Relaxed surfaces of CoAl3 (P63/mmc)

Miller indices refer to the conventional cell with roughly a = 4.1 Å, c = 7.5 Å. A slab's termination, or an adsorbate's site, needn't be the most stable one. Unless it was free, the lattice is the bulk crystal's, which may come from another functional.

A (0001) slab (12 Al and 4 Co atoms), relaxed in r2SCAN:
16
Lattice="4.116 0 0 -2.058 3.5645 0 0 0 27.8603" pbc="T T F"
Al 2.058 1.188 7.084
Al 0 0 8.179
Co 0 2.376 8.322
Al 2.058 1.188 9.612
Al 0 2.376 10.751
Al 0 0 12.044
Co 2.058 1.188 12.061
Al 0 2.376 13.348
Al 2.058 1.188 14.512
Al 0 0 15.817
Co 0 2.376 15.8
Al 2.058 1.188 17.109
Al 0 2.376 18.248
Co 2.058 1.188 19.538
Al 0 0 19.682
Al 0 2.376 20.776

A (10-10) slab (18 Al and 6 Co atoms), relaxed in r2SCAN:
24
Lattice="4.116 0 0 0 7.4991 0 0 0 24.7136" pbc="T T F"
Al 0 1.875 7.08
Co 2.058 1.875 8.23
Al 2.058 4.323 8.17
Al 2.058 6.926 8.17
Al 0 0.56 9.379
Al 0 3.19 9.379
Co 0 5.624 9.376
Al 2.058 5.624 10.545
Al 2.058 1.875 10.581
Al 0 4.329 11.747
Al 0 6.92 11.747
Co 0 1.875 11.79
Co 2.058 5.624 12.924
Al 2.058 0.579 12.967
Al 2.058 3.17 12.967
Al 0 5.624 14.133
Al 0 1.875 14.169
Co 2.058 1.875 15.337
Al 2.058 4.309 15.335
Al 2.058 6.939 15.335
Al 0 0.573 16.544
Al 0 3.176 16.544
Co 0 5.624 16.484
Al 2.058 5.624 17.633

A (11-20) slab (36 Al and 12 Co atoms), relaxed in r2SCAN with the first 16 atoms held:
48
Lattice="7.1291 0 0 0 7.4991 0 0 0 24.31" pbc="T T F"
Al 4.753 0.579 11.126
Al 0 1.875 11.126
Co 2.376 1.875 11.126
Al 4.753 3.171 11.126
Al 2.376 4.329 11.126
Al 0 5.624 11.126
Co 4.753 5.624 11.126
Al 2.376 6.92 11.126
Al 1.188 0.579 13.184
Al 3.565 1.875 13.184
Co 5.941 1.875 13.184
Al 1.188 3.171 13.184
Al 5.941 4.329 13.184
Co 1.188 5.624 13.184
Al 3.565 5.624 13.184
Al 5.941 6.92 13.184
Al 4.74 0.573 6.916
Al 0.096 1.875 6.887
Al 4.74 3.176 6.916
Al 2.389 4.323 6.916
Al 7.033 5.624 6.887
Al 2.389 6.926 6.916
Co 2.452 1.875 7.156
Co 4.677 5.624 7.156
Al 1.203 0.574 9.018
Al 1.203 3.175 9.018
Al 5.926 4.324 9.018
Al 5.926 6.925 9.018
Al 3.629 1.875 9.079
Co 6.004 1.875 9.101
Co 1.125 5.624 9.101
Al 3.5 5.624 9.079
Al 0.064 1.875 15.231
Co 2.439 1.875 15.209
Co 4.69 5.624 15.209
Al 7.065 5.624 15.231
Al 4.767 0.574 15.292
Al 4.767 3.175 15.292
Al 2.362 4.324 15.292
Al 2.362 6.925 15.292
Co 6.016 1.875 17.154
Co 1.113 5.624 17.154
Al 1.176 0.573 17.394
Al 3.66 1.875 17.423
Al 1.176 3.176 17.394
Al 5.953 4.323 17.394
Al 3.469 5.624 17.423
Al 5.953 6.926 17.394

A (21-30) slab (48 Al and 16 Co atoms), relaxed in r2SCAN:
64
Lattice="7.4991 0 0 0 10.8899 0 0 0 24.7982" pbc="T T F"
Al 1.875 10.748 7.03
Al 4.319 8.538 7.483
Al 6.929 8.538 7.483
Co 1.875 8.474 7.657
Al 0.562 6.218 7.806
Al 3.188 6.218 7.806
Co 5.624 6.309 8.069
Al 1.875 3.787 8.238
Al 5.624 3.965 8.215
Al 4.309 1.469 8.612
Al 6.939 1.469 8.612
Co 1.875 1.475 8.812
Co 5.624 10.156 9.225
Al 0.581 10.051 9.257
Al 3.168 10.051 9.257
Al 1.875 7.676 9.774
Al 5.624 7.827 9.755
Al 4.318 5.452 10.101
Al 6.931 5.452 10.101
Co 1.875 5.34 10.206
Al 0.567 3.072 10.499
Al 3.183 3.072 10.499
Co 5.624 3.205 10.604
Al 1.875 0.733 11.032
Al 5.624 0.844 10.964
Al 4.328 9.356 11.509
Al 6.921 9.356 11.509
Co 1.875 9.287 11.572
Al 0.566 6.964 12.007
Al 3.184 6.964 12.007
Co 5.624 7.078 11.986
Al 1.875 4.581 12.405
Al 5.624 4.753 12.393
Co 1.875 2.256 12.812
Al 4.315 2.37 12.791
Al 6.933 2.37 12.791
Co 5.624 0.047 13.226
Al 0.578 10.868 13.289
Al 3.172 10.868 13.289
Al 1.875 8.49 13.834
Al 5.624 8.601 13.766
Co 1.875 6.129 14.194
Al 4.316 6.262 14.299
Al 6.932 6.262 14.299
Co 5.624 3.994 14.593
Al 0.568 3.882 14.697
Al 3.182 3.882 14.697
Al 1.875 1.507 15.043
Al 5.624 1.659 15.024
Al 4.331 10.173 15.541
Al 6.918 10.173 15.541
Co 1.875 10.068 15.573
Co 5.624 7.859 15.986
Al 0.56 7.866 16.186
Al 3.19 7.866 16.186
Al 1.875 5.369 16.583
Al 5.624 5.547 16.56
Co 1.875 3.025 16.729
Al 4.311 3.116 16.993
Al 6.938 3.116 16.993
Co 5.624 0.86 17.141
Al 0.57 0.796 17.315
Al 3.18 0.796 17.315
Al 5.624 9.476 17.769

A (10-11) slab (24 Al and 8 Co atoms), relaxed in r2SCAN:
32
Lattice="4.116 0 0 2.058 8.3032 0 0 0 26.3214" pbc="T T F"
Al 4.116 1.986 7.103
Al 2.058 0.317 7.55
Al 2.058 5.459 7.622
Co 4.116 4.068 8.23
Co 2.058 7.889 8.613
Al 2.058 3.249 8.935
Al 4.116 6.345 8.893
Al 4.116 1.801 9.722
Al 2.058 0.232 10.282
Al 4.116 4.258 10.634
Al 2.058 6.807 10.671
Co 2.058 2.477 11.301
Co 4.116 6.423 11.845
Al 2.058 4.707 12.306
Al 4.116 2.05 12.363
Al 2.058 0.351 12.922
Al 2.058 7.074 13.399
Al 2.058 2.717 14.015
Al 4.116 5.375 13.958
Co 4.116 1.001 14.477
Co 2.058 4.948 15.02
Al 2.058 0.618 15.65
Al 4.116 3.167 15.688
Al 2.058 7.193 16.04
Al 4.116 5.624 16.599
Al 4.116 1.08 17.429
Al 2.058 4.176 17.387
Co 4.116 7.839 17.709
Co 4.116 3.357 18.091
Al 2.058 1.966 18.7
Al 2.058 7.108 18.772
Al 4.116 5.439 19.218

A (10-12) slab (24 Al and 8 Co atoms), relaxed in r2SCAN:
32
Lattice="4.116 0 0 0 10.347 0 0 0 23.4926" pbc="T T F"
Al 2.058 3.942 7.101
Co 0 2.383 7.251
Al 2.058 1.402 7.69
Al 0 10.14 7.715
Al 0 6.79 7.784
Al 2.058 8.436 8.02
Al 0 4.268 8.637
Co 2.058 5.998 8.681
Al 0 1.74 9.559
Co 2.058 10.268 9.637
Al 2.058 4.315 10.371
Al 0 9.475 10.433
Al 0 6.079 10.479
Al 2.058 7.714 10.511
Al 2.058 1.749 11.255
Co 0 3.548 11.303
Co 0 7.846 12.19
Al 2.058 9.645 12.238
Al 2.058 3.679 12.981
Al 0 5.314 13.014
Al 0 1.918 13.06
Al 2.058 7.078 13.122
Co 2.058 1.125 13.856
Al 0 9.653 13.934
Co 2.058 5.395 14.812
Al 0 7.125 14.856
Al 2.058 2.957 15.472
Al 0 4.604 15.709
Al 0 1.253 15.778
Al 2.058 9.992 15.802
Co 0 9.011 16.242
Al 2.058 7.451 16.392

A (10-13) slab (36 Al and 12 Co atoms), relaxed in r2SCAN:
48
Lattice="4.116 0 0 2.058 13.061 0 0 0 25.2764" pbc="T T F"
Al 4.117 0.995 6.958
Al 2.055 11.422 7.17
Al 2.059 2.61 7.471
Al 4.116 4.408 7.461
Co 4.116 7.025 7.529
Al 2.057 8.76 7.604
Co 2.059 0.14 7.78
Al 2.058 6.047 7.828
Al 4.115 11.147 8.923
Al 4.115 8.514 9.33
Co 2.058 4.145 9.398
Al 2.058 12.851 9.419
Al 4.116 5.882 9.671
Al 2.058 1.423 9.785
Co 2.058 10.263 9.809
Al 4.116 3.165 9.98
Al 2.058 8.304 11.078
Al 2.058 5.631 11.333
Co 4.116 1.268 11.473
Al 4.116 10.039 11.462
Co 4.116 7.306 11.749
Al 2.058 3.024 11.804
Al 2.058 11.672 11.781
Al 2.058 0.332 12.205
Al 4.116 5.361 13.071
Al 4.116 2.669 13.473
Al 2.058 7.082 13.495
Co 4.116 11.448 13.527
Co 2.058 4.425 13.804
Al 4.116 8.715 13.814
Al 4.116 0.062 13.943
Al 2.058 10.45 14.198
Al 2.058 2.528 15.296
Al 4.116 4.269 15.491
Co 2.058 8.491 15.467
Al 4.116 12.872 15.605
Co 4.116 1.548 15.878
Al 2.058 5.903 15.857
Al 4.117 10.24 15.947
Al 4.117 7.607 16.354
Al 2.058 12.707 17.449
Co 4.115 5.553 17.497
Al 2.059 9.994 17.672
Co 4.116 11.729 17.748
Al 2.058 1.285 17.816
Al 4.115 3.083 17.805
Al 2.061 7.332 18.107
Al 2.057 4.698 18.319

A (11-26) slab (60 Al and 20 Co atoms), relaxed in r2SCAN with the first 32 atoms held:
80
Lattice="7.1291 0 0 0 14.4467 0 0 0 23.713" pbc="T T F"
Al 4.753 4.193 10.215
Al 5.941 11.417 10.215
Al 5.941 1.833 10.293
Al 3.565 6.625 10.254
Co 5.941 6.625 10.254
Al 4.753 9.057 10.293
Al 0 13.848 10.254
Co 4.753 13.848 10.254
Al 1.188 2.434 11.283
Al 0 4.866 11.322
Co 2.376 4.866 11.322
Al 2.376 9.658 11.283
Co 1.188 12.089 11.322
Al 3.565 12.089 11.322
Al 2.376 0.074 11.362
Al 1.188 7.297 11.362
Al 4.753 0.675 12.351
Al 3.565 3.107 12.391
Co 5.941 3.107 12.391
Al 4.753 5.538 12.43
Al 5.941 7.899 12.351
Al 0 10.33 12.391
Co 4.753 10.33 12.391
Al 5.941 12.762 12.43
Al 2.376 6.14 13.42
Al 1.188 13.363 13.42
Al 0 1.348 13.459
Co 2.376 1.348 13.459
Al 1.188 3.779 13.498
Co 1.188 8.571 13.459
Al 3.565 8.571 13.459
Al 2.376 11.003 13.498
Al 2.571 2.382 6.824
Al 0.994 9.605 6.824
Al 2.05 7.086 7.038
Al 1.515 14.309 7.038
Al 3.678 4.843 7.14
Al 7.015 12.066 7.14
Co 1.356 4.638 7.272
Co 2.208 11.861 7.272
Al 0.061 2.714 7.827
Al 3.504 9.938 7.827
Al 5.965 0.378 8.012
Al 4.729 7.601 8.012
Al 6.126 5.146 8.083
Al 4.568 12.369 8.083
Co 4.786 2.912 8.205
Co 5.907 10.135 8.205
Al 3.572 1.089 9.033
Al 7.122 8.313 9.033
Al 2.354 3.516 9.198
Al 1.235 5.918 9.206
Al 1.211 10.739 9.198
Al 2.329 13.142 9.206
Co 1.21 1.108 9.282
Co 2.355 8.331 9.282
Co 4.774 6.865 14.431
Co 5.919 14.088 14.431
Al 4.8 2.054 14.507
Al 5.918 4.457 14.515
Al 5.894 9.278 14.507
Al 4.775 11.68 14.515
Al 0.007 6.883 14.68
Al 3.557 14.107 14.68
Co 1.222 5.061 15.508
Co 2.343 12.284 15.508
Al 2.561 2.827 15.63
Al 1.003 10.05 15.63
Al 1.164 0.371 15.701
Al 2.4 7.595 15.701
Al 3.625 5.258 15.886
Al 7.068 12.482 15.886
Co 4.921 3.335 16.441
Co 5.773 10.558 16.441
Al 0.114 3.13 16.573
Al 3.451 10.353 16.573
Al 5.615 0.887 16.675
Al 5.079 8.11 16.675
Al 6.135 5.591 16.889
Al 4.558 12.814 16.889

A (20-21) slab (36 Al and 12 Co atoms), relaxed in r2SCAN:
48
Lattice="4.116 0 0 2.058 15.416 0 0 0 25.2908" pbc="T T F"
Al 4.116 1.848 7.102
Al 4.116 14.393 7.754
Al 2.058 10.832 7.991
Co 2.058 1.494 8.224
Al 2.058 3.864 8.666
Al 4.116 9.238 8.695
Co 2.058 13.096 8.675
Al 4.116 0.021 8.965
Al 2.058 6.388 9.276
Al 4.116 12.504 9.545
Al 4.116 2.523 9.679
Co 2.058 8.803 9.882
Co 4.116 4.921 10.123
Al 2.058 0.897 10.496
Al 4.116 7.319 10.562
Al 2.058 11.219 10.591
Al 2.058 13.782 11.02
Al 2.058 4.602 11.277
Al 4.116 9.776 11.373
Co 4.116 0.731 11.708
Co 4.116 12.17 11.985
Al 2.058 8.18 12.145
Al 4.116 3.128 12.228
Al 4.116 14.545 12.595
Al 4.116 5.695 12.696
Al 2.058 1.695 13.063
Al 2.058 12.06 13.146
Co 4.116 8.069 13.306
Co 2.058 4.093 13.582
Al 4.116 10.463 13.918
Al 4.116 0.221 14.014
Al 2.058 6.457 14.271
Al 2.058 9.021 14.7
Al 4.116 12.921 14.729
Al 4.116 3.926 14.795
Co 4.116 15.319 15.168
Co 2.058 11.436 15.408
Al 2.058 2.301 15.612
Al 4.116 7.736 15.746
Al 2.058 13.852 16.015
Al 2.058 4.803 16.326
Al 4.116 0.959 16.625
Co 2.058 7.144 16.616
Al 4.116 11.002 16.596
Co 4.116 3.329 17.067
Al 2.058 9.407 17.3
Al 4.116 5.846 17.537
Al 2.058 2.975 18.189
